Relaxed crystal structures

Sc(AsF6)F2 (R-3m), relaxed in r2SCAN+rVV10:
{"group": "R-3m", "cell": {"a": 6.294, "c": 10.334}, "sites": [["Sc", "3a", 0, 0, 0], ["As", "3b", 0, 0, 0.5], ["F", "6c", 0, 0, 0.1815], ["F", "18h", 0.1287, 0.8713, 0.5988]]}

Sc(AsF6)F2 (C2/m), relaxed in r2SCAN+rVV10:
{"group": "C2/m", "cell": {"a": 7.961, "b": 7.665, "c": 11.037, "beta": 107.17}, "sites": [["Sc", "4e", 0.25, 0.25, 0], ["As", "4i", 0.3097, 0, 0.3035], ["F", "4g", 0, 0.2319, 0], ["F", "4i", 0.2507, 0, 0.9482], ["F", "8j", 0.3356, 0.1633, 0.1836], ["F", "8j", 0.2849, 0.1667, 0.3962], ["F", "4i", 0.5321, 0, 0.3559], ["F", "4i", 0.0919, 0, 0.2163]]}

Sc(AsF6)F2 (Pmn21), relaxed in r2SCAN+rVV10:
{"group": "Pmn2_1", "cell": {"a": 5.186, "b": 10.448, "c": 5.647}, "sites": [["Sc", "2a", 0, 0.045, 0], ["As", "2a", 0.5, 0.2967, 0.2202], ["F", "4b", 0.2498, 0.9722, 0.2334], ["F", "4b", 0.2583, 0.204, 0.0606], ["F", "2a", 0.5, 0.1674, 0.4259], ["F", "2a", 0.5, 0.4006, 0.9917], ["F", "4b", 0.2598, 0.3677, 0.3734]]}

Sc(AsF6)F2 (P42/m), relaxed in r2SCAN+rVV10:
{"group": "P4_2/m", "cell": {"a": 14.37, "c": 7.599}, "sites": [["Sc", "8k", 0.1505, 0.1213, 0.25], ["As", "4j", 0.3663, 0.1636, 0], ["As", "4j", 0.3241, 0.7633, 0], ["F", "8k", 0.1326, 0.9857, 0.1969], ["F", "4j", 0.1188, 0.1522, 0], ["F", "4j", 0.0839, 0.8256, 0], ["F", "8k", 0.2851, 0.1086, 0.1656], ["F", "8k", 0.2554, 0.8333, 0.1655], ["F", "8k", 0.4282, 0.2086, 0.1678], ["F", "8k", 0.3763, 0.7074, 0.1677], ["F", "4j", 0.2866, 0.2522, 0], ["F", "4j", 0.2285, 0.6921, 0], ["F", "4j", 0.4205, 0.0593, 0], ["F", "4j", 0.3976, 0.8552, 0]]}

Sc(AsF6)F2 (P-1), relaxed in r2SCAN+rVV10:
{"group": "P-1", "cell": {"a": 5.302, "b": 5.528, "c": 10.658, "alpha": 103.68, "beta": 90.26, "gamma": 91.77}, "sites": [["Sc", "1a", 0, 0, 0], ["Sc", "1e", 0.5, 0.5, 0], ["As", "2i", 0.246, 0.4164, 0.3191], ["F", "2i", 0.0197, 0.433, 0.7029], ["F", "2i", 0.1137, 0.1591, 0.184], ["F", "2i", 0.1145, 0.2687, 0.4252], ["F", "2i", 0.1985, 0.2709, 0.9455], ["F", "2i", 0.304, 0.7905, 0.9795], ["F", "2i", 0.3741, 0.5494, 0.1842], ["F", "2i", 0.3808, 0.6621, 0.4251], ["F", "2i", 0.4893, 0.7544, 0.7012]]}

Sc(AsF6)F2 (P21/c), relaxed in r2SCAN+rVV10:
{"group": "P2_1/c", "cell": {"a": 9.609, "b": 6.25, "c": 9.772, "beta": 94.17}, "sites": [["Sc", "4e", 0.0263, 0.8392, 0.2933], ["As", "4e", 0.6961, 0.0953, 0.4013], ["F", "4e", 0.0514, 0.1416, 0.3643], ["F", "4e", 0.9939, 0.0411, 0.1334], ["F", "4e", 0.8202, 0.8939, 0.3506], ["F", "4e", 0.7769, 0.2645, 0.2775], ["F", "4e", 0.8337, 0.1885, 0.5174], ["F", "4e", 0.5833, 0.0061, 0.2735], ["F", "4e", 0.645, 0.9248, 0.5223], ["F", "4e", 0.5983, 0.3057, 0.4442]]}

Sc(AsF6)F2 (P21), relaxed in r2SCAN+rVV10:
{"group": "P2_1", "cell": {"a": 5.487, "b": 5.284, "c": 10.433, "beta": 106.06}, "sites": [["Sc", "2a", 0.7552, 0, -0.0026], ["As", "2a", 0.21, 0.2065, 0.3252], ["F", "2a", 1.0342, 0.188, 0.9507], ["F", "2a", 0.529, 0.3039, 0.964], ["F", "2a", 0.9164, 0.1416, 0.1844], ["F", "2a", 0.3341, 0.361, 0.1922], ["F", "2a", 0.0696, 0.0574, 0.4285], ["F", "2a", 0.4868, 0.2801, 0.4373], ["F", "2a", 1.0718, 0.4902, 0.3341], ["F", "2a", 0.3249, 0.9361, 0.2739]]}

Sc(AsF6)F2 (P21/c), relaxed in r2SCAN+rVV10:
{"group": "P2_1/c", "cell": {"a": 5.526, "b": 5.285, "c": 20.128, "beta": 90.67}, "sites": [["Sc", "2a", 0, 0, 0], ["Sc", "2d", 0.5, 0.5, 0], ["As", "4e", 0.2908, 0.2176, 0.1626], ["F", "4e", 0.0729, 0.1291, 0.0936], ["F", "4e", 0.4786, 0.3588, 0.094], ["F", "4e", 0.1016, 0.0795, 0.2166], ["F", "4e", 0.5063, 0.3118, 0.2171], ["F", "4e", 0.1423, 0.4987, 0.1613], ["F", "4e", 0.4355, 0.9445, 0.1421], ["F", "4e", 0.2939, 0.2, 0.9735], ["F", "4e", 0.8012, 0.3069, 0.9845]]}

Sc(AsF6)F2 (C2/c), relaxed in r2SCAN+rVV10:
{"group": "C2/c", "cell": {"a": 20.322, "b": 5.633, "c": 10.59, "beta": 91.97}, "sites": [["Sc", "4a", 0, 0, 0], ["Sc", "4e", 0, 0.4858, 0.25], ["As", "8f", 0.1606, 0.2587, 0.1262], ["F", "8f", 0.9705, 0.2437, 0.1225], ["F", "8f", 0.9828, 0.7446, 0.1248], ["F", "8f", 0.092, 0.0465, 0.0803], ["F", "8f", 0.0914, 0.4568, 0.1767], ["F", "8f", 0.2149, 0.0581, 0.0738], ["F", "8f", 0.2143, 0.471, 0.1738], ["F", "8f", 0.1553, 0.1339, 0.2715], ["F", "8f", 0.1452, 0.3813, 0.9811]]}

Sc(AsF6)F2 (Pnma), relaxed in r2SCAN+rVV10:
{"group": "Pnma", "cell": {"a": 19.731, "b": 5.18, "c": 5.656}, "sites": [["Sc", "4c", 0.274, 0.75, 0.9724], ["As", "4c", 0.4068, 0.25, 0.1956], ["F", "8d", 0.2353, -0.0005, 0.2061], ["F", "8d", 0.3585, 0.0089, 0.0327], ["F", "4c", 0.3376, 0.25, 0.3978], ["F", "4c", 0.4635, 0.25, 0.9717], ["F", "8d", 0.4434, 0.0091, 0.3507]]}

Sc(AsF6)F2 (P212121), relaxed in r2SCAN+rVV10:
{"group": "P2_12_12_1", "cell": {"a": 5.096, "b": 5.491, "c": 19.905}, "sites": [["Sc", "4a", 0.2434, 0.2289, 0.2734], ["As", "4a", 0.2437, 0.0519, 0.5942], ["F", "4a", -0.0166, 0.0842, 0.0642], ["F", "4a", 0.0324, 0.6949, 0.8625], ["F", "4a", 0.0317, 0.8704, 0.5528], ["F", "4a", 0.0477, 0.7593, 0.1466], ["F", "4a", 0.0623, 0.9083, 0.2682], ["F", "4a", 0.0643, 0.4776, 0.7407], ["F", "4a", 0.2356, 0.282, 0.538], ["F", "4a", 0.2419, 0.8429, 0.6629]]}

Sc(AsF6)F2 (P21/c), relaxed in r2SCAN+rVV10:
{"group": "P2_1/c", "cell": {"a": 5.104, "b": 5.492, "c": 20.036, "beta": 91.44}, "sites": [["Sc", "4e", 0.2459, 0.9768, 0.2732], ["As", "4e", 0.7574, 0.1964, 0.4049], ["F", "4e", 0.0635, 0.6568, 0.2679], ["F", "4e", 0.5648, 0.7702, 0.259], ["F", "4e", 0.4812, 0.0512, 0.3609], ["F", "4e", 0.9658, 1.0098, 0.3537], ["F", "4e", 0.7527, 0.4052, 0.3366], ["F", "4e", 0.0285, 0.335, 0.4367], ["F", "4e", 0.5442, 0.3764, 0.4446], ["F", "4e", 0.7517, 0.9663, 0.4608]]}

Sc(AsF6)F2 (P212121), relaxed in r2SCAN:
{"group": "P2_12_12_1", "cell": {"a": 5.13, "b": 5.581, "c": 20.397}, "sites": [["Sc", "4a", 0.2442, 0.2343, 0.272], ["As", "4a", 0.2435, 0.0501, 0.5977], ["F", "4a", 0.9902, 0.0838, 0.0657], ["F", "4a", 0.0267, 0.6902, 0.8582], ["F", "4a", 0.0273, 0.8758, 0.5576], ["F", "4a", 0.0427, 0.7702, 0.1488], ["F", "4a", 0.0538, 0.9225, 0.2674], ["F", "4a", 0.056, 0.4798, 0.7406], ["F", "4a", 0.2329, 0.2802, 0.544], ["F", "4a", 0.2459, 0.8401, 0.664]]}

Sc(AsF6)F2 (P21/c), relaxed in r2SCAN+rVV10:
{"group": "P2_1/c", "cell": {"a": 5.451, "b": 5.304, "c": 20.722, "beta": 94.02}, "sites": [["Sc", "4e", 0.2442, 0.0322, 0.2513], ["As", "4e", 0.9976, 0.2595, 0.4087], ["F", "4e", 0.9353, 0.2197, 0.2263], ["F", "4e", 0.4425, 0.3386, 0.2329], ["F", "4e", 0.1998, 0.1626, 0.3422], ["F", "4e", 0.7892, 0.3953, 0.341], ["F", "4e", 0.2015, 0.123, 0.4628], ["F", "4e", 0.7954, 0.3629, 0.4606], ["F", "4e", 0.153, 0.536, 0.406], ["F", "4e", 0.8429, 0.9868, 0.3903]]}

Sc(AsF6)F2 (P-1), relaxed in r2SCAN+rVV10:
{"group": "P-1", "cell": {"a": 6.72, "b": 7.468, "c": 11.102, "alpha": 96.25, "beta": 106.53, "gamma": 90.52}, "sites": [["Sc", "2i", 0.1911, 0.22, 0.3624], ["Sc", "2i", 0.2355, 0.7373, 0.4589], ["As", "2i", 0.0893, 0.7751, 0.1548], ["As", "2i", 0.3833, 0.721, 0.7745], ["F", "2i", 0.0132, 0.217, 0.4788], ["F", "2i", 0.0218, 0.209, 0.7153], ["F", "2i", 0.0256, 0.551, 0.1244], ["F", "2i", 0.1221, 0.7659, 0.7713], ["F", "2i", 0.1351, 0.1619, 0.9426], ["F", "2i", 0.1438, 0.4869, 0.3825], ["F", "2i", 0.1629, 0.0135, 0.2049], ["F", "2i", 0.2285, 0.7772, 0.0501], ["F", "2i", 0.2825, 0.9961, 0.4441], ["F", "2i", 0.2855, 0.573, 0.6332], ["F", "2i", 0.3181, 0.7315, 0.2763], ["F", "2i", 0.3612, 0.3196, 0.2381], ["F", "2i", 0.3688, 0.884, 0.667], ["F", "2i", 0.3928, 0.5488, 0.8615], ["F", "2i", 0.4608, 0.3071, 0.4898], ["F", "2i", 0.4742, 0.8818, 0.8968]]}

Sc(AsF6)F2 (P-1), relaxed in r2SCAN:
{"group": "P-1", "cell": {"a": 6.787, "b": 7.587, "c": 11.392, "alpha": 97.07, "beta": 106.38, "gamma": 90.82}, "sites": [["Sc", "2i", 0.1924, 0.218, 0.3676], ["Sc", "2i", 0.2328, 0.7365, 0.4574], ["As", "2i", 0.0903, 0.7717, 0.1608], ["As", "2i", 0.3788, 0.7278, 0.767], ["F", "2i", 0.0163, 0.2281, 0.4822], ["F", "2i", 0.0212, 0.2221, 0.7131], ["F", "2i", 0.0364, 0.5491, 0.1269], ["F", "2i", 0.1183, 0.7645, 0.7633], ["F", "2i", 0.1343, 0.1724, 0.9332], ["F", "2i", 0.1579, 0.484, 0.3846], ["F", "2i", 0.1543, 0.0088, 0.2135], ["F", "2i", 0.229, 0.7832, 0.0598], ["F", "2i", 0.2691, 0.9946, 0.4458], ["F", "2i", 0.2863, 0.5787, 0.6286], ["F", "2i", 0.3175, 0.7352, 0.2799], ["F", "2i", 0.3669, 0.3051, 0.2448], ["F", "2i", 0.3597, 0.8875, 0.6632], ["F", "2i", 0.3908, 0.5585, 0.8508], ["F", "2i", 0.464, 0.297, 0.4905], ["F", "2i", 0.4649, 0.8876, 0.888]]}

Sc(AsF6)F2 (P-1), relaxed in HSE06+D3:
{"group": "P-1", "cell": {"a": 5.448, "b": 5.588, "c": 10.897, "alpha": 104.8, "beta": 89.5, "gamma": 92.16}, "sites": [["Sc", "1a", 0, 0, 0], ["Sc", "1e", 0.5, 0.5, 0], ["As", "2i", 0.2496, 0.4085, 0.3135], ["F", "2i", -0.0002, 0.4324, 0.7061], ["F", "2i", 0.113, 0.1568, 0.1813], ["F", "2i", 0.113, 0.2701, 0.4173], ["F", "2i", 0.2426, 0.2297, 0.9454], ["F", "2i", 0.2581, 0.7503, 0.9852], ["F", "2i", 0.384, 0.5297, 0.1813], ["F", "2i", 0.3878, 0.6494, 0.4175], ["F", "2i", 0.5014, 0.7706, 0.7073]]}

Sc(AsF6)F2 (P-1), relaxed in HSE06+D3:
{"group": "P-1", "cell": {"a": 6.776, "b": 7.587, "c": 11.341, "alpha": 96.53, "beta": 106.75, "gamma": 90.53}, "sites": [["Sc", "2i", 0.1898, 0.2204, 0.3669], ["Sc", "2i", 0.2313, 0.7373, 0.4564], ["As", "2i", 0.0856, 0.7758, 0.1588], ["As", "2i", 0.3819, 0.7239, 0.7697], ["F", "2i", 0.0166, 0.2353, 0.4827], ["F", "2i", 0.0253, 0.2238, 0.7159], ["F", "2i", 0.0391, 0.5539, 0.1252], ["F", "2i", 0.1201, 0.7522, 0.7647], ["F", "2i", 0.1411, 0.1716, 0.9363], ["F", "2i", 0.1639, 0.486, 0.3848], ["F", "2i", 0.1419, 0.0111, 0.2119], ["F", "2i", 0.2236, 0.7925, 0.0585], ["F", "2i", 0.2598, 0.9951, 0.4453], ["F", "2i", 0.2948, 0.5763, 0.632], ["F", "2i", 0.3145, 0.7416, 0.2786], ["F", "2i", 0.3631, 0.3007, 0.2415], ["F", "2i", 0.3546, 0.885, 0.6659], ["F", "2i", 0.4024, 0.554, 0.8545], ["F", "2i", 0.4645, 0.2905, 0.4892], ["F", "2i", 0.4619, 0.8825, 0.8904]]}
